Relaxed surfaces of V8B18Li6NaF2Mg (P3m1)

Miller indices refer to the conventional cell with roughly a = 3.0 Å, c = 45.7 Å. A slab's termination, or an adsorbate's site, needn't be the most stable one. Unless it was free, the lattice is the bulk crystal's, which may come from another functional.

A (01-14) slab (90 B, 10 F, 30 Li, 5 Mg, 5 Na and 40 V atoms), relaxed in r2SCAN with the first 65 atoms held:
180
Lattice="2.9827 0 0 0 47.1474 0 0 0 27.2067" pbc="T T F"
B 1.491 3.911 11.431
B 1.491 35.59 11.376
V 1.491 43.334 11.402
F 1.491 27.21 11.493
B 0 38.726 11.554
B 1.491 10.174 11.79
V 0 5.568 11.942
B 0 44.99 11.912
B 0 13.311 11.968
B 1.491 0.971 12.092
Na 0 20.797 12.051
V 1.491 40.393 12.062
Li 1.491 23.905 12.236
B 0 35.777 12.217
B 1.491 7.231 12.451
Li 1.491 15.024 12.465
V 0 2.628 12.602
B 0 10.363 12.63
Li 0 26.311 12.578
B 0 42.047 12.573
V 1.491 37.471 12.718
B 1.491 45.179 12.752
Li 1.491 28.714 12.92
B 1.491 4.289 13.112
V 1.491 11.997 13.145
Mg 0 31.512 13.174
B 0 39.104 13.234
B 0 7.42 13.291
V 0 46.84 13.262
Li 1.491 34.436 13.4
B 1.491 42.236 13.413
Li 1.491 18.151 13.528
B 0 13.688 13.648
F 1.491 25.386 13.668
B 1.491 1.349 13.772
V 1.491 9.075 13.802
B 0 36.156 13.896
V 0 43.9 13.922
B 0 4.478 13.952
F 0 27.776 14.014
B 1.491 39.292 14.074
B 0 10.74 14.31
B 1.491 45.556 14.432
V 1.491 6.134 14.462
B 1.491 13.877 14.488
B 0 1.538 14.612
Na 1.491 21.364 14.571
V 0 40.959 14.582
B 1.491 36.343 14.737
Li 0 24.471 14.756
B 0 7.798 14.971
Li 0 15.59 14.986
V 1.491 3.194 15.123
Li 1.491 26.877 15.098
B 1.491 42.613 15.093
B 1.491 10.929 15.15
V 0 38.037 15.239
B 0 45.745 15.272
Li 0 29.28 15.441
B 0 4.855 15.632
V 0 12.563 15.666
Mg 1.491 32.078 15.695
V 1.491 0.259 15.782
B 1.491 7.986 15.811
B 1.491 39.67 15.754
Li 1.491 13.594 7.371
B 1.491 6.144 7.59
B 0 9.28 7.689
B 0 40.989 7.708
V 0 1.583 7.769
B 1.491 44.162 7.799
Li 0 25.166 7.941
Mg 0 30.513 7.896
V 1.491 36.438 7.923
Li 1.491 27.803 8.031
B 1.491 3.104 8.075
B 0 6.335 8.079
V 1.491 10.751 8.213
Li 1.491 16.745 8.213
B 0 37.979 8.204
B 1.491 41.187 8.196
Li 1.491 33.413 8.263
V 0 45.616 8.335
B 1.491 0.213 8.611
B 0 12.405 8.608
B 0 3.417 8.806
V 1.491 7.982 8.76
B 0 35.16 8.828
Na 1.491 20.039 8.869
F 1.491 24.389 8.865
B 1.491 38.274 8.941
V 0 42.827 8.879
F 0 26.75 9.099
B 0 9.593 9.337
B 1.491 12.672 9.412
B 1.491 44.447 9.447
B 0 0.388 9.535
V 1.491 4.991 9.467
V 0 39.834 9.592
Li 0 23.323 9.728
B 1.491 35.223 9.682
B 0 6.654 9.878
Li 0 14.37 9.87
B 1.491 41.494 9.996
V 1.491 2.043 10.102
B 1.491 9.792 10.146
Li 1.491 25.787 10.197
V 0 36.925 10.248
B 0 44.63 10.261
Li 0 28.191 10.441
Mg 1.491 30.959 10.526
B 0 3.713 10.576
B 1.491 6.854 10.747
V 0 11.429 10.652
B 1.491 38.557 10.705
V 1.491 46.287 10.749
Li 0 17.585 10.814
Li 0 33.889 10.849
B 0 41.687 10.865
B 1.491 13.118 11.102
B 0 0.784 11.243
F 0 24.821 11.235
V 0 8.504 11.297
Li 0 35.011 15.938
B 0 42.808 15.94
F 0 25.815 16.083
B 1.491 14.242 16.195
Li 0 18.774 16.18
B 0 1.906 16.322
V 0 9.615 16.31
F 1.491 28.282 16.313
B 1.491 36.719 16.431
V 1.491 44.453 16.434
B 1.491 5.046 16.487
B 0 39.893 16.596
B 1.491 11.281 16.798
B 0 46.109 16.923
V 0 6.714 16.958
B 0 14.429 17.061
Li 1.491 25.047 17.114
V 1.491 41.545 17.08
B 1.491 2.102 17.192
B 0 36.895 17.303
B 1.491 8.369 17.523
Li 1.491 16.204 17.458
Li 0 27.592 17.536
V 0 3.765 17.601
B 0 11.452 17.609
Na 0 21.922 17.633
B 0 43.207 17.648
V 1.491 38.647 17.667
B 1.491 46.295 17.737
V 1.491 13.027 18.177
V 0 0.769 18.305
B 1.491 5.341 18.254
Mg 0 32.714 18.257
B 0 8.536 18.443
Li 1.491 35.525 18.446
B 0 40.17 18.374
F 1.491 26.288 18.477
Li 1.491 29.811 18.65
B 1.491 43.375 18.569
V 1.491 10.279 18.718
B 0 14.808 18.831
F 0 28.874 18.775
V 0 45.126 18.848
Li 1.491 19.137 18.938
B 1.491 2.413 18.99
B 0 5.651 18.986
B 0 37.287 19.052
B 1.491 40.472 19.103
V 1.491 7.173 19.292
B 0 11.745 19.255
B 1.491 14.933 19.283
V 0 42.005 19.412
B 1.491 46.577 19.386
B 0 2.603 19.476
Li 0 25.729 19.461
B 1.491 37.479 19.509
Na 1.491 22.56 20.683

A (10-14) slab (90 B, 10 F, 30 Li, 5 Mg, 5 Na and 40 V atoms), relaxed in r2SCAN with the first 65 atoms held:
180
Lattice="2.9827 0 0 0 47.1474 0 0 0 27.3123" pbc="T T F"
B 1.491 7.91 11.432
B 0 36.462 11.667
B 1.491 1.647 11.79
Li 0 21.451 11.826
B 1.491 33.324 11.845
V 1.491 41.069 11.82
V 0 6.244 11.94
Li 1.491 26.073 11.981
B 0 45.666 11.969
B 1.491 10.858 12.094
Li 0 31.605 12.341
B 0 39.405 12.328
B 1.491 4.59 12.451
B 1.491 36.273 12.507
V 1.491 44.009 12.48
B 0 1.458 12.63
V 0 9.167 12.596
F 0 24.757 12.568
Na 0 18.156 12.85
V 0 34.64 13.023
B 0 42.348 12.989
B 1.491 7.533 13.112
Li 1.491 15.132 13.054
V 1.491 46.945 13.139
Li 1.491 23.48 13.164
B 1.491 39.217 13.168
B 0 4.401 13.291
Li 0 12.193 13.276
Mg 0 28.493 13.407
B 1.491 32.948 13.525
B 0 45.288 13.65
V 0 37.562 13.679
V 1.491 2.737 13.8
B 1.491 10.48 13.774
F 0 22.178 13.754
B 1.491 42.16 13.829
B 0 7.344 13.952
B 1.491 35.896 14.188
B 0 1.081 14.31
Li 1.491 20.885 14.346
V 0 40.503 14.34
B 0 32.758 14.365
V 1.491 5.678 14.46
Li 0 25.506 14.501
B 1.491 45.1 14.49
B 0 10.292 14.614
B 1.491 38.839 14.849
Li 1.491 31.039 14.862
B 0 4.024 14.971
B 0 35.707 15.028
V 0 43.443 15
V 1.491 8.601 15.117
F 1.491 24.191 15.088
B 1.491 0.892 15.15
Na 1.491 17.589 15.371
V 1.491 34.074 15.543
B 1.491 41.782 15.51
B 0 6.966 15.632
Li 0 14.565 15.574
Li 0 22.914 15.684
B 0 38.65 15.689
V 0 46.379 15.66
B 1.491 3.835 15.811
Li 1.491 11.627 15.796
Mg 1.491 27.927 15.928
Na 0 19.155 6.605
B 1.491 37.416 7.532
B 1.491 5.648 7.586
V 1.491 45.045 7.645
B 0 2.477 7.679
Li 1.491 16.136 7.666
V 0 10.195 7.793
F 0 25.549 7.893
B 0 43.536 7.93
B 0 5.451 8.075
B 1.491 8.657 8.082
Li 0 13.162 8.108
Li 1.491 24.614 8.148
V 0 35.913 8.08
V 1.491 1.023 8.213
Mg 0 29.743 8.226
B 1.491 40.322 8.199
B 1.491 34.361 8.511
B 0 46.421 8.488
B 1.491 43.146 8.6
B 1.491 11.47 8.695
V 0 38.745 8.671
V 1.491 3.811 8.758
B 0 8.363 8.82
F 0 23.091 9.028
B 0 33.98 9.242
B 1.491 37.116 9.19
B 0 2.191 9.327
Li 1.491 22.072 9.338
V 0 41.573 9.275
Li 0 26.5 9.368
B 1.491 46.241 9.409
V 1.491 6.801 9.472
B 0 11.399 9.552
Li 1.491 32.28 9.727
Na 1.491 18.671 9.762
B 1.491 39.962 9.836
B 0 5.142 9.875
B 0 36.878 10.019
V 0 44.59 9.97
B 1.491 2.005 10.14
V 1.491 9.712 10.127
Li 0 15.58 10.328
F 1.491 25.324 10.255
B 1.491 42.901 10.409
V 1.491 35.24 10.549
V 0 0.344 10.625
B 0 8.081 10.583
B 1.491 4.95 10.744
Li 1.491 12.722 10.712
Li 0 24.06 10.666
B 0 39.773 10.673
Mg 1.491 29.084 10.798
B 0 33.528 10.955
B 1.491 45.845 11.117
B 0 11.054 11.246
V 1.491 38.137 11.195
V 0 3.305 11.286
B 0 42.722 11.279
F 1.491 22.6 11.365
B 0 32.403 16.08
F 1.491 21.56 16.192
V 1.491 37.005 16.165
B 1.491 44.724 16.205
V 0 2.185 16.312
B 0 9.92 16.305
B 0 41.58 16.376
B 1.491 6.749 16.475
B 0 35.364 16.686
B 1.491 0.528 16.8
Li 0 20.387 16.808
V 1.491 39.924 16.816
B 1.491 32.246 16.94
V 0 5.094 16.956
B 0 44.526 17.076
B 1.491 9.748 17.175
Li 1.491 24.935 17.189
Li 0 30.465 17.322
B 0 38.28 17.335
F 0 23.645 17.41
B 1.491 3.432 17.522
V 0 7.999 17.546
B 1.491 35.203 17.521
V 1.491 42.836 17.507
B 0 0.339 17.614
Li 1.491 14.046 18.07
Li 1.491 22.514 18.062
V 0 33.628 18.087
B 1.491 38.058 18.161
B 0 41.257 18.162
V 1.491 45.861 18.187
B 1.491 6.475 18.254
Li 0 11.11 18.273
B 0 3.263 18.443
Na 0 17.066 18.561
F 0 21.151 18.594
Mg 0 27.549 18.594
V 1.491 1.51 18.724
V 0 36.438 18.693
B 1.491 31.989 18.753
B 1.491 9.374 18.929
B 1.491 40.927 18.876
B 0 44.209 18.872
B 0 6.169 18.98
B 0 31.688 19.225
B 1.491 34.85 19.155
B 0 0.057 19.263
V 1.491 4.634 19.286
Li 1.491 20.145 19.258
V 0 39.281 19.256
B 0 9.187 19.384
B 1.491 44.03 19.365
Li 1.491 30.081 19.847
B 1.491 37.799 19.816
Li 0 25.325 20.419

A (01-17) slab (90 B, 10 F, 30 Li, 5 Mg, 5 Na and 40 V atoms), relaxed in r2SCAN with the first 69 atoms held:
180
Lattice="2.9827 0 0 -1.4914 49.4275 0 0 0 26.6458" pbc="T T F"
Li 0 14.074 11.208
Mg 0 28.169 11.218
B 0 32.869 11.221
V 0 37.72 11.165
B 1.491 49.109 11.314
Li 0 22.937 11.424
Li 1.491 25.365 11.395
B 1.491 39.432 11.417
V 1.491 44.274 11.364
B 1.491 6.24 11.511
Li 1.491 20.507 11.455
V 1.491 1.396 11.565
B 0 45.989 11.615
Na 0 17.408 11.747
B 0 3.118 11.813
V 0 7.934 11.771
B 1.491 9.682 12.009
B 1.491 33.181 12.024
B 0 39.748 12.218
V 0 34.932 12.26
B 1.491 46.304 12.416
B 1.491 36.625 12.52
V 1.491 41.47 12.466
B 1.491 3.433 12.615
F 1.491 22.19 12.643
F 0 24.605 12.619
B 0 43.185 12.717
V 0 48.019 12.667
B 0 9.997 12.81
B 0 0.311 12.917
V 0 5.146 12.867
Li 1.491 11.766 13.04
B 1.491 6.87 13.114
B 0 36.94 13.322
Li 0 32.037 13.399
B 1.491 43.5 13.519
Li 1.491 15.019 13.612
Mg 1.491 29.114 13.623
B 1.491 33.814 13.625
V 1.491 38.665 13.569
B 1.491 0.626 13.718
Li 1.491 23.882 13.829
Li 0 26.31 13.799
B 0 40.377 13.821
V 0 45.219 13.768
B 0 7.185 13.915
Li 0 21.452 13.859
V 0 2.341 13.969
B 1.491 46.934 14.019
B 1.491 4.063 14.218
V 1.491 8.879 14.175
Na 1.491 18.353 14.152
B 0 10.627 14.413
B 0 34.126 14.428
B 1.491 40.692 14.622
V 1.491 35.877 14.665
B 0 47.249 14.82
B 0 37.57 14.924
V 0 42.415 14.87
B 0 4.378 15.019
F 0 23.135 15.048
F 1.491 25.55 15.023
B 1.491 44.13 15.121
V 1.491 48.964 15.071
B 1.491 10.942 15.214
B 1.491 1.256 15.321
V 1.491 6.091 15.271
Li 0 12.711 15.444
B 0 7.815 15.518
Li 1.491 22.399 7.288
B 0 37.99 7.478
F 0 23.239 7.684
V 0 33.204 7.681
B 1.491 34.759 7.716
B 1.491 44.531 7.662
V 1.491 39.552 7.796
B 1.491 1.708 7.852
F 1.491 20.739 7.923
B 0 41.227 7.899
Li 1.491 9.256 8
V 0 46.091 7.998
B 1.491 47.775 8.105
V 0 3.273 8.19
B 0 7.494 8.189
B 1.491 4.916 8.312
B 0 5.711 8.264
B 0 35.229 8.319
Li 0 30.265 8.469
B 1.491 41.711 8.473
Li 1.491 12.811 8.713
Mg 1.491 27.363 8.695
B 0 48.261 8.683
Na 1.491 15.99 8.768
Li 0 20.625 8.825
B 1.491 32.076 8.76
V 1.491 36.866 8.754
V 0 43.36 8.909
V 0 0.495 9.12
Li 0 24.272 9.107
B 0 38.523 9.068
B 1.491 45.055 9.26
V 1.491 6.874 9.444
B 1.491 2.197 9.457
B 0 8.576 9.546
B 0 32.27 9.598
B 1.491 38.853 9.848
V 1.491 34.032 9.903
B 0 45.394 10.041
B 0 35.722 10.066
V 0 40.54 10.099
B 0 2.541 10.228
B 1.491 42.25 10.24
F 1.491 23.866 10.323
V 1.491 47.091 10.302
B 1.491 8.976 10.361
B 0 48.806 10.448
V 1.491 4.203 10.531
Li 0 10.707 10.557
F 0 21.124 10.597
B 0 5.87 10.739
Li 1.491 31.107 10.947
B 1.491 36.015 10.897
B 0 42.565 11.083
B 1.491 37.935 15.729
Li 1.491 33.003 15.835
V 0 39.614 15.926
B 0 34.777 16.049
B 0 44.45 15.979
Li 0 24.766 16.115
V 1.491 46.158 16.131
B 0 1.567 16.181
Li 1.491 22.371 16.175
Mg 0 30.036 16.184
B 1.491 41.317 16.189
V 1.491 3.272 16.33
Li 0 15.922 16.287
Li 1.491 27.236 16.276
B 1.491 8.104 16.364
B 0 47.853 16.392
V 0 9.781 16.54
B 0 4.963 16.587
B 1.491 11.526 16.822
B 1.491 35.086 16.883
V 0 36.897 16.997
B 0 41.653 16.969
Na 0 19.449 17.117
F 0 26.256 17.236
B 1.491 48.194 17.172
V 1.491 43.35 17.308
B 1.491 5.294 17.364
F 1.491 23.874 17.405
V 1.491 0.462 17.51
B 1.491 38.507 17.465
B 0 11.842 17.636
V 0 6.973 17.676
B 0 44.996 17.751
B 0 2.109 17.951
B 1.491 8.568 18.132
B 0 38.929 18.118
Li 1.491 13.451 18.214
Li 0 33.92 18.215
V 1.491 40.629 18.231
Li 1.491 25.706 18.328
B 1.491 45.481 18.329
V 0 47.165 18.437
B 1.491 2.592 18.528
Li 0 23.027 18.516
V 0 4.275 18.635
Mg 1.491 31.148 18.614
B 1.491 35.745 18.55
B 0 42.184 18.565
B 0 9.015 18.711
B 1.491 48.725 18.768
V 1.491 10.665 18.865
Li 1.491 16.871 18.881
B 1.491 5.833 18.952
B 0 36.003 18.984
Li 0 28.572 19.148
B 0 11.967 19.32
Na 1.491 20.286 20.135

A (01-14) slab (90 B, 10 F, 30 Li, 5 Mg, 5 Na and 40 V atoms), relaxed in r2SCAN with the first 65 atoms held:
180
Lattice="2.9827 0 0 0 47.1474 0 0 0 27.333" pbc="T T F"
B 0 8.476 11.522
B 1.491 43.292 11.644
V 1.491 3.87 11.674
B 1.491 11.613 11.7
Na 1.491 19.099 11.783
V 0 38.695 11.794
B 0 46.421 11.824
B 1.491 34.078 11.949
Li 0 22.206 11.968
B 0 5.533 12.183
Li 0 13.325 12.198
V 1.491 0.93 12.334
Li 1.491 24.613 12.31
B 1.491 40.349 12.305
B 1.491 8.665 12.362
V 0 35.773 12.451
B 0 43.481 12.484
Li 0 27.016 12.653
B 0 2.591 12.844
V 0 10.299 12.877
Mg 1.491 29.814 12.907
B 1.491 5.722 13.023
B 1.491 37.406 12.966
V 1.491 45.142 12.994
Li 0 32.737 13.132
B 0 40.537 13.145
Li 0 16.452 13.26
B 1.491 11.99 13.38
F 0 23.687 13.4
V 0 7.376 13.534
B 0 46.798 13.504
B 1.491 34.458 13.628
B 1.491 2.779 13.684
F 1.491 26.078 13.746
V 1.491 42.201 13.654
B 0 37.594 13.807
B 1.491 9.042 14.042
V 0 4.436 14.194
B 0 12.179 14.22
B 0 43.858 14.165
Na 0 19.665 14.304
V 1.491 39.261 14.315
B 1.491 46.987 14.344
Li 1.491 22.772 14.488
B 0 34.645 14.469
B 1.491 6.099 14.703
Li 1.491 13.892 14.718
Li 0 25.179 14.83
B 0 40.915 14.826
V 0 1.496 14.855
B 0 9.231 14.882
V 1.491 36.339 14.971
B 1.491 44.047 15.005
Li 1.491 27.582 15.173
B 1.491 3.157 15.364
V 1.491 10.865 15.398
Mg 0 30.38 15.427
B 0 6.288 15.543
B 0 37.972 15.487
V 0 45.708 15.514
Li 1.491 33.304 15.653
B 1.491 41.104 15.666
Li 1.491 17.019 15.781
B 0 12.556 15.901
F 1.491 24.253 15.921
B 0 42.422 7.505
Mg 1.491 28.643 7.668
V 0 34.753 7.656
B 1.491 36.284 7.922
B 0 1.518 7.967
V 0 9.228 8.041
Li 0 25.814 7.985
Li 0 31.706 7.993
B 1.491 4.682 8.073
Li 0 14.806 8.071
V 1.491 43.917 8.081
B 0 39.464 8.174
B 1.491 10.688 8.372
B 1.491 1.693 8.462
B 0 45.556 8.455
V 0 6.135 8.609
Na 0 18.035 8.571
B 1.491 33.476 8.55
B 0 36.657 8.593
V 1.491 41.051 8.631
F 0 22.427 8.749
B 1.491 7.865 8.894
Li 1.491 21.525 8.895
F 1.491 25.11 8.932
V 0 3.345 9.15
B 0 11.054 9.121
B 0 42.681 9.164
B 1.491 45.892 9.17
V 1.491 38.218 9.259
B 0 33.539 9.408
B 1.491 4.971 9.722
Li 1.491 12.678 9.696
V 0 0.323 9.825
B 0 8.06 9.814
Li 0 23.861 9.835
B 0 39.824 9.808
V 1.491 35.241 9.978
B 1.491 42.905 9.994
Mg 0 29.311 10.242
B 1.491 2.011 10.259
Li 1.491 26.437 10.265
V 1.491 9.712 10.379
B 0 36.89 10.396
B 0 5.164 10.534
V 0 44.555 10.515
Li 1.491 15.795 10.573
Li 1.491 32.206 10.576
B 1.491 40.003 10.646
B 0 11.421 10.839
V 1.491 6.82 11.025
B 1.491 46.213 10.958
B 0 2.21 11.13
F 1.491 23.162 11.116
B 0 33.894 11.098
V 0 41.633 11.169
F 0 25.656 11.332
B 1.491 37.052 11.264
V 1.491 7.934 16.034
B 1.491 0.207 16.058
V 0 42.772 16.14
B 0 3.332 16.216
F 0 26.625 16.191
B 0 35.034 16.166
B 1.491 38.208 16.339
B 0 9.592 16.583
V 1.491 4.981 16.706
B 1.491 12.736 16.741
B 1.491 44.404 16.667
V 0 39.845 16.789
B 0 0.382 16.929
Li 0 23.328 16.886
B 1.491 35.206 17.038
B 0 6.642 17.193
Li 0 14.471 17.196
Li 1.491 25.675 17.218
Na 1.491 20.348 17.339
B 1.491 41.501 17.312
V 1.491 2.078 17.365
V 0 36.986 17.433
B 1.491 9.773 17.452
B 0 44.586 17.506
Li 0 28.108 17.747
B 0 3.73 17.923
V 0 11.421 17.862
B 1.491 6.829 18.006
Mg 1.491 30.92 18.02
B 1.491 38.507 18.141
B 0 41.723 18.142
V 1.491 46.197 18.068
Li 0 33.813 18.165
F 0 24.627 18.292
B 1.491 13.025 18.52
V 0 8.451 18.56
Li 0 17.535 18.579
F 1.491 26.98 18.607
B 0 0.629 18.737
V 1.491 43.357 18.681
B 1.491 3.908 18.845
B 1.491 35.586 18.783
B 0 38.835 18.849
V 0 5.661 19.122
B 0 13.268 19.081
B 0 44.94 19.143
B 1.491 10.09 19.242
B 0 35.767 19.246
V 1.491 40.49 19.222
Li 1.491 23.515 19.33
B 1.491 1.021 19.405
Li 0 26.171 19.497
V 0 2.532 19.686
B 1.491 7.11 19.655
B 0 10.261 19.741
Li 1.491 14.785 19.797
B 0 41.977 19.801
Na 0 20.561 20.48

A (01-11) slab (72 B, 8 F, 24 Li, 4 Mg, 4 Na and 32 V atoms), relaxed in r2SCAN with the first 72 atoms held:
144
Lattice="2.9827 0 0 -1.4914 46.0738 0 0 0 28.3295" pbc="T T F"
Li 0 13.926 11.621
Li 1.491 27.211 11.737
B 0 43.335 11.694
V 0 10.829 11.795
F 1.491 23.805 11.929
B 0 40.324 11.863
V 0 7.838 11.963
B 0 37.312 12.032
V 0 4.829 12.132
Na 1.491 19.689 12.16
B 0 34.293 12.202
V 0 1.82 12.301
Mg 0 29.929 12.447
V 1.491 44.89 12.469
B 1.491 12.414 12.568
V 1.491 41.881 12.638
B 1.491 9.398 12.738
F 0 26.106 12.662
V 1.491 38.872 12.807
B 1.491 6.386 12.907
Li 0 22.724 12.852
V 1.491 35.882 12.975
B 1.491 3.375 13.076
Li 1.491 32.776 13.15
B 1.491 0.367 13.245
Li 0 16.836 13.182
B 0 12.462 13.428
B 0 43.432 13.414
B 0 9.446 13.597
Li 1.491 25.041 13.584
B 0 40.42 13.583
B 0 6.434 13.766
B 0 37.409 13.752
B 0 3.423 13.935
B 0 34.392 13.921
B 0 0.415 14.104
Li 1.491 14.07 14.2
Li 0 27.356 14.316
B 1.491 43.48 14.273
V 1.491 10.973 14.374
B 1.491 40.468 14.442
V 1.491 7.983 14.542
F 0 23.95 14.508
B 1.491 37.456 14.612
V 1.491 4.974 14.711
Na 0 19.834 14.739
B 1.491 34.438 14.781
V 1.491 1.965 14.88
Mg 1.491 30.074 15.026
V 0 45.035 15.048
B 0 12.559 15.147
F 1.491 26.251 15.241
V 0 42.026 15.217
B 0 9.543 15.317
Li 1.491 22.869 15.431
V 0 39.017 15.386
B 0 6.531 15.486
V 0 36.027 15.554
B 0 3.52 15.655
Li 0 32.921 15.729
B 0 0.511 15.824
Li 1.491 16.981 15.761
B 1.491 12.607 16.007
B 1.491 43.577 15.993
B 1.491 9.591 16.176
Li 0 25.186 16.163
B 1.491 40.565 16.162
B 1.491 6.579 16.345
B 1.491 37.553 16.331
B 1.491 3.568 16.514
B 1.491 34.537 16.5
B 1.491 0.56 16.683
B 1.491 11.995 7.641
B 1.491 9.092 7.807
B 0 12.153 8.157
B 0 8.985 8.353
B 0 40.213 8.643
B 0 37.156 8.808
Li 1.491 13.706 8.999
B 0 34.132 9.058
B 1.491 40.336 9.172
V 1.491 10.654 9.281
Li 0 26.924 9.391
B 1.491 37.184 9.371
V 1.491 7.751 9.506
B 1.491 34.087 9.553
V 1.491 4.677 9.744
Mg 1.491 29.65 9.751
V 1.491 1.686 9.905
B 0 12.308 9.952
V 0 44.755 10.092
B 0 6.209 10.216
B 0 9.211 10.158
F 1.491 25.975 10.206
V 0 41.696 10.198
V 0 38.744 10.276
B 0 3.213 10.394
V 0 35.774 10.471
B 0 0.217 10.557
Li 0 32.531 10.606
B 1.491 43.3 10.748
B 1.491 12.332 10.828
B 1.491 9.295 11.019
B 1.491 40.3 10.99
B 1.491 6.274 11.143
Li 0 24.835 11.158
B 1.491 37.292 11.161
B 1.491 3.271 11.335
B 1.491 34.209 11.329
B 1.491 0.271 11.5
V 0 11.168 16.711
Li 0 14.156 16.835
B 0 43.603 16.869
V 0 8.061 16.972
F 1.491 24.02 17.003
Li 1.491 27.53 16.986
B 0 40.604 17.115
V 0 5.123 17.236
B 0 37.609 17.276
V 0 2.108 17.4
B 0 34.669 17.361
V 1.491 45.169 17.576
F 0 26.358 17.653
Mg 0 30.402 17.728
V 1.491 39.141 17.747
V 1.491 42.213 17.655
Li 0 22.983 17.913
V 1.491 36.122 17.921
Na 1.491 19.848 18.097
B 1.491 6.853 18.153
B 1.491 3.691 18.313
Li 0 16.804 18.349
Li 1.491 33.189 18.364
B 1.491 0.64 18.486
Li 1.491 25.347 18.496
B 0 6.791 18.689
B 0 43.563 18.692
B 0 3.733 18.873
B 0 0.66 19.047
B 1.491 43.69 19.215
F 0 24.246 19.411
Li 1.491 23.36 20.307
Li 1.491 17.594 20.879
Na 0 20.541 21.398

A (01-12) slab (72 B, 8 F, 24 Li, 4 Mg, 4 Na and 32 V atoms), relaxed in r2SCAN with the first 54 atoms held:
144
Lattice="2.9827 0 0 0 46.2905 0 0 0 25.0074" pbc="T T F"
Li 0 16.565 10.555
B 1.491 37.233 10.833
V 0 44.824 10.847
B 1.491 6.116 10.862
B 0 12.212 11.043
Li 0 27.132 11.101
B 1.491 3.119 11.198
B 1.491 34.229 11.17
V 0 41.83 11.183
B 0 9.21 11.381
B 1.491 0.125 11.534
F 0 23.741 11.481
V 0 38.834 11.519
B 0 6.212 11.717
Li 1.491 13.86 11.725
Mg 1.491 29.885 11.658
Na 0 19.645 11.942
V 0 35.858 11.854
B 1.491 43.421 11.871
B 0 3.215 12.054
V 1.491 10.778 12.071
F 1.491 26.08 12.085
Li 0 32.767 12.201
B 1.491 40.423 12.207
B 0 0.221 12.39
V 1.491 7.801 12.405
Li 1.491 22.713 12.463
B 1.491 37.426 12.544
V 1.491 4.806 12.742
B 0 43.517 12.726
B 0 12.404 12.755
B 1.491 34.423 12.881
V 1.491 1.812 13.078
B 0 9.402 13.092
Li 1.491 16.853 13.122
Li 0 25.068 13.065
B 0 40.519 13.063
B 0 6.404 13.429
B 0 37.521 13.4
V 1.491 45.112 13.414
B 1.491 12.5 13.61
Li 1.491 27.42 13.668
B 0 34.517 13.737
V 1.491 42.118 13.75
B 0 3.407 13.765
B 1.491 9.498 13.948
F 1.491 24.03 14.048
B 0 0.413 14.101
V 1.491 39.123 14.086
Mg 0 30.174 14.225
B 1.491 6.5 14.284
Li 0 14.149 14.292
V 1.491 36.147 14.421
B 0 43.709 14.438
B 1.491 36.893 7.614
B 0 43.022 7.648
V 1.491 4.297 7.822
B 0 11.884 7.916
Li 1.491 16.096 7.971
B 1.491 33.949 8.02
B 0 39.995 8.009
V 1.491 1.263 8.148
B 0 37.046 8.133
B 0 8.871 8.157
B 0 5.78 8.302
Li 0 24.398 8.291
V 1.491 44.402 8.35
B 1.491 12.006 8.393
B 0 2.826 8.532
B 0 33.923 8.528
V 1.491 41.514 8.634
B 1.491 8.919 8.707
Na 1.491 19.215 8.749
Li 1.491 26.975 8.662
B 0 46.104 8.828
V 1.491 38.638 8.948
Mg 0 29.636 8.984
B 1.491 6.003 9.067
F 1.491 23.545 9.117
Li 0 13.654 9.264
B 0 43.093 9.324
V 1.491 35.633 9.369
B 1.491 2.917 9.47
V 0 10.479 9.593
F 0 25.865 9.6
Li 1.491 32.43 9.663
B 0 40.185 9.668
B 1.491 46.202 9.768
V 0 7.497 9.891
Li 0 22.425 9.903
B 0 37.194 9.944
V 0 4.516 10.204
B 1.491 12.156 10.172
B 1.491 43.225 10.172
B 0 34.115 10.301
V 0 1.508 10.506
B 1.491 9.087 10.51
B 1.491 40.256 10.513
Li 1.491 24.803 10.623
F 0 26.386 14.411
B 1.491 3.5 14.648
V 0 11.061 14.608
Li 1.491 33.095 14.774
B 0 40.726 14.76
V 0 8.088 14.935
Li 0 23.14 14.931
B 1.491 0.479 15.002
Na 1.491 20.004 14.97
B 0 37.75 15.149
V 0 5.102 15.255
B 1.491 12.681 15.336
B 1.491 43.768 15.275
B 0 34.725 15.472
V 0 2.082 15.559
Li 1.491 25.592 15.597
B 1.491 40.861 15.608
B 1.491 9.673 15.666
Li 0 17.063 15.941
V 0 45.327 15.995
B 1.491 6.601 16.074
B 1.491 37.857 16.083
B 0 12.673 16.197
B 1.491 34.922 16.314
V 0 42.445 16.308
B 1.491 3.696 16.446
F 0 24.176 16.462
B 0 9.76 16.613
V 0 39.551 16.577
B 1.491 0.605 16.831
B 0 6.826 16.842
Li 0 27.799 16.812
V 0 36.409 16.776
F 1.491 26.853 16.858
Mg 1.491 30.829 16.87
B 1.491 43.96 16.933
B 0 3.727 16.995
V 1.491 11.333 16.982
Li 1.491 14.249 16.984
B 0 0.768 17.338
V 1.491 8.302 17.315
Li 1.491 23.45 17.316
B 1.491 40.923 17.282
Li 0 33.556 17.444
Na 0 20.045 18.097
